Relaxed structures from a DFT study of the bcc Mo(110) / about 4 Å of melt-quenched MoO2 / bcc Mo(110) junction

They can include metastable forms and reference structures, such as a clean host or a free molecule. Learned potentials proposed many of the starting structures, and made any amorphous part.

One of the parted halves (Mo69O9, net moment 0.7 μB), relaxed in r2SCAN with the first 24 atoms held:
78
Lattice="8.9118 0 0 -4.4559 9.4524 0 0 0 37" pbc="T T F"
Mo 1.521 0.971 27.695
Mo 5.977 0.971 27.695
Mo -0.707 2.547 27.695
Mo 3.749 2.547 27.695
Mo 1.521 4.122 27.695
Mo 5.977 4.122 27.695
Mo -0.707 5.698 27.695
Mo 3.749 5.698 27.695
Mo -2.935 7.273 27.695
Mo 1.521 7.273 27.695
Mo -0.707 8.848 27.695
Mo 3.749 8.848 27.695
Mo 3.749 0.971 29.923
Mo 8.205 0.971 29.923
Mo 1.521 2.547 29.923
Mo 5.977 2.547 29.923
Mo -0.707 4.122 29.923
Mo 3.749 4.122 29.923
Mo 1.521 5.698 29.923
Mo 5.977 5.698 29.923
Mo -0.707 7.273 29.923
Mo 3.749 7.273 29.923
Mo -2.935 8.848 29.923
Mo 1.521 8.848 29.923
O -2.225 5.937 17.557
O 3.932 7.206 17.718
O 5.3 2.939 17.796
O 3.779 0.991 18.012
O 1.597 2.443 17.958
Mo -3.227 7.077 18.622
Mo 5.768 1.167 18.75
Mo 6.397 4.306 18.658
O 1.462 8.53 18.734
Mo 3.518 2.842 18.755
O -0.427 4.585 18.791
Mo 1.866 0.679 18.856
Mo -0.259 2.425 18.857
Mo 3.563 8.903 18.873
Mo 3.326 5.788 18.958
Mo 0.565 6.597 18.968
O -1.81 8.252 19.365
O 2.306 4.174 19.73
Mo -0.755 4.178 20.87
Mo 1.48 8.803 20.896
Mo 3.753 1.042 21.029
Mo 8.215 1.01 20.964
Mo 1.496 2.505 21.036
Mo 6.003 2.515 20.958
Mo 5.916 5.667 20.958
Mo -0.747 7.334 21.036
Mo 3.724 7.282 21.032
Mo -3.003 8.817 21.045
Mo 3.864 4.114 21.089
Mo 1.5 5.703 21.061
Mo 1.515 0.974 23.232
Mo 5.99 0.97 23.208
Mo 3.765 2.53 23.223
Mo -0.709 2.554 23.216
Mo -0.723 5.695 23.203
Mo 1.508 7.291 23.237
Mo -0.709 8.848 23.223
Mo 1.518 4.113 23.261
Mo 6.013 4.13 23.263
Mo 3.758 5.686 23.273
Mo -2.954 7.278 23.252
Mo 3.722 8.85 23.253
Mo 3.755 0.972 25.46
Mo 8.208 0.97 25.455
Mo 1.526 2.547 25.469
Mo 5.978 2.547 25.454
Mo -0.703 4.122 25.471
Mo 3.749 4.131 25.479
Mo 1.508 5.695 25.463
Mo 5.988 5.69 25.46
Mo -0.706 7.276 25.461
Mo 3.741 7.283 25.465
Mo -2.932 8.84 25.468
Mo 1.513 8.851 25.47

One of the parted halves (Mo69O12), relaxed in r2SCAN with the first 24 atoms held:
81
Lattice="8.9118 0 0 -4.4559 9.4524 0 0 0 37" pbc="T T F"
Mo 2.228 0 6.5
Mo 6.684 0 6.5
Mo 0 1.575 6.5
Mo 4.456 1.575 6.5
Mo 2.228 3.151 6.5
Mo 6.684 3.151 6.5
Mo 0 4.726 6.5
Mo 4.456 4.726 6.5
Mo -2.228 6.302 6.5
Mo 2.228 6.302 6.5
Mo 0 7.877 6.5
Mo 4.456 7.877 6.5
Mo 0 0 8.728
Mo 4.456 0 8.728
Mo 2.228 1.575 8.728
Mo 6.684 1.575 8.728
Mo 0 3.151 8.728
Mo 4.456 3.151 8.728
Mo -2.228 4.726 8.728
Mo 2.228 4.726 8.728
Mo 0 6.302 8.728
Mo 4.456 6.302 8.728
Mo -2.228 7.877 8.728
Mo 2.228 7.877 8.728
Mo 0.002 1.565 10.949
Mo 2.24 3.137 10.946
Mo -0.001 4.72 10.945
Mo 4.446 1.568 10.965
Mo 6.668 3.144 10.954
Mo 4.458 4.725 10.951
Mo -2.214 6.298 10.958
Mo 2.227 6.296 10.954
Mo -0.013 7.877 10.962
Mo 4.467 7.873 10.964
Mo -2.226 9.449 10.973
Mo 2.23 9.447 10.964
Mo 0.005 3.136 13.138
Mo 2.238 4.732 13.148
Mo 4.483 6.304 13.145
Mo 0.023 0.001 13.201
Mo 4.425 -0.001 13.226
Mo 2.222 1.555 13.226
Mo 6.658 1.587 13.177
Mo 4.431 3.142 13.228
Mo 6.677 4.734 13.172
Mo -0.007 6.332 13.192
Mo -2.223 7.882 13.24
Mo 2.202 7.903 13.15
Mo 6.672 0.025 15.321
Mo 0.018 4.592 15.315
Mo 2.308 6.277 15.273
Mo -0.079 1.567 15.446
Mo 2.183 3.109 15.439
Mo 6.63 3.191 15.397
Mo -2.301 6.318 15.447
Mo 4.377 7.846 15.384
Mo 4.394 1.555 15.542
Mo 4.394 4.74 15.471
Mo 0.038 7.985 15.56
Mo -2.248 9.38 15.573
O 0.685 6.122 16.507
O -1.489 4.776 16.681
Mo 6.386 1.644 17.428
Mo 1.938 4.745 17.53
Mo 8.801 0.187 17.633
O 4.305 1.69 17.716
Mo 2.271 1.909 17.719
Mo -0.356 3.211 17.737
Mo -3.346 7.115 17.737
Mo 2.229 8.01 17.672
O -2.588 9.253 17.724
Mo 4.84 3.788 17.808
Mo -0.889 6.571 17.848
O 0.156 8.107 17.866
O 2.55 6.439 18.498
O 0.084 4.988 18.643
O 5.287 5.515 18.633
O 7.087 0.18 18.691
O 6.694 3.185 18.67
O 3.022 3.553 18.655
O 0.557 1.831 18.802

One of the parted halves (Mo60O6), relaxed in r2SCAN with the first 24 atoms held:
66
Lattice="8.9118 0 0 -4.4559 9.4524 0 0 0 37" pbc="T T F"
Mo 2.108 1.507 27.754
Mo 6.564 1.507 27.754
Mo -0.12 3.083 27.754
Mo 4.336 3.083 27.754
Mo 2.108 4.658 27.754
Mo 6.564 4.658 27.754
Mo -0.12 6.233 27.754
Mo 4.336 6.233 27.754
Mo -2.348 7.809 27.754
Mo 2.108 7.809 27.754
Mo -0.12 9.384 27.754
Mo 4.336 9.384 27.754
Mo -0.12 1.507 29.982
Mo 4.336 1.507 29.982
Mo 2.108 3.083 29.982
Mo 6.564 3.083 29.982
Mo -0.12 4.658 29.982
Mo 4.336 4.658 29.982
Mo -2.348 6.233 29.982
Mo 2.108 6.233 29.982
Mo -0.12 7.809 29.982
Mo 4.336 7.809 29.982
Mo -2.348 9.384 29.982
Mo 2.108 9.384 29.982
O 2.722 1.58 19.882
O 0.309 3.063 19.902
O 4.996 3.139 19.915
O 4.922 6.258 19.891
O -1.668 7.817 19.916
O -4.101 9.364 19.858
Mo -0.249 1.438 21.029
Mo 4.273 4.713 20.996
Mo 4.199 7.805 21.006
Mo -2.347 9.424 20.985
Mo 4.33 1.571 21.067
Mo 2.02 3.08 21.076
Mo -0.171 4.607 21.086
Mo -2.319 6.268 21.081
Mo 6.533 3.075 21.189
Mo 1.993 6.203 21.225
Mo -0.127 7.81 21.163
Mo 1.99 9.357 21.191
Mo 2.064 1.515 23.239
Mo -2.397 7.795 23.247
Mo 6.558 1.49 23.283
Mo -0.124 3.116 23.302
Mo 4.305 3.066 23.275
Mo 6.527 4.642 23.273
Mo 2.087 4.676 23.289
Mo 4.324 6.218 23.283
Mo -0.15 6.255 23.333
Mo 2.11 7.814 23.3
Mo -0.163 9.377 23.307
Mo 4.33 9.383 23.274
Mo -0.122 1.503 25.526
Mo 4.333 1.506 25.514
Mo 2.112 3.077 25.525
Mo 6.563 3.093 25.521
Mo -0.124 4.66 25.53
Mo 4.33 4.66 25.529
Mo -2.35 6.239 25.53
Mo 2.115 6.228 25.539
Mo -0.122 7.811 25.509
Mo 4.336 7.81 25.52
Mo -2.351 9.385 25.538
Mo 2.113 9.387 25.541
